Relaxed surfaces of W2AlB2Ge (Amm2)

Miller indices refer to the conventional cell with roughly a = 3.1 Å, b = 3.2 Å, c = 14.0 Å. A slab's termination, or an adsorbate's site, needn't be the most stable one. Unless it was free, the lattice is the bulk crystal's, which may come from another functional.

A (001) slab (4 Al, 8 B, 4 Ge and 8 W atoms), relaxed in PBEsol with the first 8 atoms held:
24
Lattice="4.4807 0 0 0.1015 4.4796 0 0 0 28.5259" pbc="T T F"
Al 0 0 12.898
Al 2.291 2.24 12.898
Ge 2.24 0 14.263
Ge 0.051 2.24 14.263
W 0 0 15.725
W 2.291 2.24 15.725
B 2.24 0 16.596
B 0.051 2.24 16.596
Ge 3.386 1.12 7.464
W 1.146 1.12 8.956
W 3.437 3.36 8.956
B 1.196 3.36 9.549
B 3.386 1.12 9.699
B 2.276 2.256 10.603
B 0.117 4.464 10.603
W 0.065 2.253 11.407
W 2.328 4.466 11.407
B 1.146 1.12 17.552
B 3.437 3.36 17.552
W 3.386 1.12 18.212
W 1.196 3.36 18.192
Al 1.146 1.12 19.937
Al 3.437 3.36 19.937
Ge 3.386 1.12 21.23

A (001) slab (2 Al, 4 B, 2 Ge and 4 W atoms), relaxed in PBEsol with the first 4 atoms held:
12
Lattice="3.1322 0 0 0 3.204 0 0 0 27.1607" pbc="T T F"
W 1.566 1.602 11.396
Al 0 0 12.898
Ge 1.566 1.602 14.263
W 0 0 15.725
Ge 1.566 0 7.147
W 0 1.602 8.958
B 1.566 0 9.602
B 0 0 10.595
B 1.566 1.602 16.594
B 0 1.602 17.521
W 1.566 0 18.227
Al 0 1.602 19.829
